Relaxed structures: Pm-3m AuZn(110) on P21/c As2Se3(010)

4 cells of AuZn(110) on 1 of As2Se3(010), with [1-10] along [100]; the film is strained by −2.8% and −3.7% in the plane and +4.0% along its normal. The learned potential PET-MAD placed the film on the substrate, for up to three pairs of terminations. DFT then relaxed up to 6 Å on each side of the interface, with the rest of the substrate held and the rest of the film rigid, and the same atoms of each slab alone.

The interface (20 As, 24 Au, 30 Se and 24 Zn atoms), relaxed in r2SCAN+rVV10:
98
Lattice="4.3063 0 0 -0.1093 12.1222 0 0 0 50.4" pbc="T T F"
Se 2.314 10.37 6.602
Se 2.379 4.961 6.757
As 3.853 12.05 7.451
As 3.94 3.297 7.593
Se 0.331 7.639 7.65
Se 2.532 1.573 8.59
As 1.745 9.346 8.685
As 1.745 6.024 8.804
Se 0.171 11.004 9.509
Se 0.216 4.325 9.686
Se 4.123 7.921 11.586
Se 4.177 1.185 11.871
As 2.615 6.195 12.433
As 2.608 2.859 12.652
Se 1.805 10.65 12.698
Se 4.013 4.589 13.659
As 0.4 8.92 13.705
As 0.517 0.134 13.923
Se 1.97 7.246 14.486
Se 2.025 1.86 14.771
Se 2.172 10.262 16.577
Se 2.227 4.877 16.862
As 3.68 11.988 17.424
As 3.797 3.203 17.643
Se 0.184 7.533 17.689
Se 2.391 1.472 18.649
As 1.589 9.264 18.696
As 1.582 5.927 18.914
Se 0.02 10.938 19.477
Se 0.074 4.201 19.762
Se 4.123 7.921 21.568
Se 4.177 1.185 21.853
As 2.615 6.195 22.415
As 2.608 2.859 22.634
Se 1.805 10.65 22.68
Se 4.013 4.589 23.64
As 0.4 8.92 23.687
As 0.517 0.134 23.905
Se 1.97 7.246 24.468
Se 2.025 1.86 24.753
Se 2.419 10.153 26.719
Se 2.499 5.003 26.876
As 3.887 11.951 27.284
As 4.01 3.239 27.388
Se 0.455 7.562 28.203
Se 2.645 1.506 28.46
As 1.902 9.351 29.039
As 1.936 5.836 29.134
Se 0.343 11.164 29.505
Se 0.421 3.996 29.645
Au 1.816 6.158 32.04
Au 1.798 9.135 31.965
Zn 3.964 7.656 32.057
Zn 3.923 10.62 32.1
Au 1.883 0.07 32.21
Zn 4.011 1.547 32.237
Zn 3.965 4.664 32.163
Au 1.864 3.049 32.274
Zn 1.857 7.663 34.307
Zn 1.841 10.589 34.343
Zn 1.888 4.685 34.38
Zn 1.931 1.549 34.496
Au 4.073 3.137 34.541
Au 4.021 6.181 34.568
Au 4 9.124 34.577
Au 3.993 12.105 34.558
Au 1.951 0.045 36.781
Zn 4.091 1.579 36.818
Au 1.925 3.108 36.757
Zn 4.059 4.616 36.845
Au 1.885 6.131 36.776
Au 1.859 9.146 36.788
Zn 4.027 7.638 36.866
Zn 4.004 10.657 36.86
Au 4.095 0.061 39.116
Zn 1.928 1.577 39.116
Au 4.068 3.092 39.116
Zn 1.901 4.607 39.116
Au 4.04 6.123 39.116
Zn 1.874 7.638 39.116
Au 4.013 9.153 39.116
Zn 1.846 10.668 39.116
Au 1.939 0.06 41.388
Zn 4.079 1.577 41.436
Au 1.911 3.09 41.388
Zn 4.051 4.608 41.436
Au 1.884 6.121 41.388
Zn 4.024 7.638 41.436
Au 1.857 9.152 41.388
Zn 3.997 10.669 41.436
Au 4.087 0.058 43.72
Au 4.06 3.088 43.72
Au 4.032 6.119 43.72
Au 4.005 9.15 43.72
Zn 1.921 1.574 43.85
Zn 1.893 4.604 43.85
Zn 1.866 7.635 43.85
Zn 1.839 10.666 43.85

The strained slab of Pm-3m AuZn(110) alone (24 Au and 24 Zn atoms), relaxed in r2SCAN+rVV10:
48
Lattice="4.3063 0 0 -0.1093 12.1222 0 0 0 25.6" pbc="T T F"
Au 1.983 0.065 6.923
Zn 4.122 1.58 6.907
Au 1.955 3.095 6.92
Zn 4.095 4.61 6.906
Au 1.928 6.126 6.92
Zn 4.068 7.64 6.907
Au 1.901 9.156 6.924
Zn 4.04 10.672 6.909
Zn 1.971 1.581 9.189
Zn 1.944 4.61 9.188
Zn 1.916 7.64 9.19
Zn 1.889 10.672 9.192
Au 4.138 0.066 9.394
Au 4.111 3.096 9.395
Au 4.083 6.125 9.395
Au 4.056 9.155 9.393
Au 1.986 0.065 11.609
Au 1.959 3.095 11.608
Au 1.932 6.126 11.609
Au 1.905 9.156 11.609
Zn 4.126 1.58 11.671
Zn 4.099 4.611 11.671
Zn 4.071 7.641 11.67
Zn 4.044 10.672 11.67
Au 4.144 0.065 13.944
Zn 1.977 1.58 13.944
Au 4.117 3.096 13.944
Zn 1.95 4.611 13.944
Au 4.089 6.126 13.944
Zn 1.922 7.642 13.944
Au 4.062 9.157 13.944
Zn 1.895 10.672 13.944
Au 1.988 0.064 16.217
Au 1.96 3.094 16.217
Au 1.933 6.125 16.217
Au 1.905 9.155 16.217
Zn 4.128 1.581 16.265
Zn 4.1 4.612 16.265
Zn 4.073 7.642 16.265
Zn 4.046 10.673 16.265
Au 4.136 0.062 18.548
Au 4.109 3.092 18.548
Au 4.081 6.123 18.548
Au 4.054 9.153 18.548
Zn 1.97 1.578 18.679
Zn 1.942 4.608 18.679
Zn 1.915 7.639 18.679
Zn 1.888 10.669 18.679
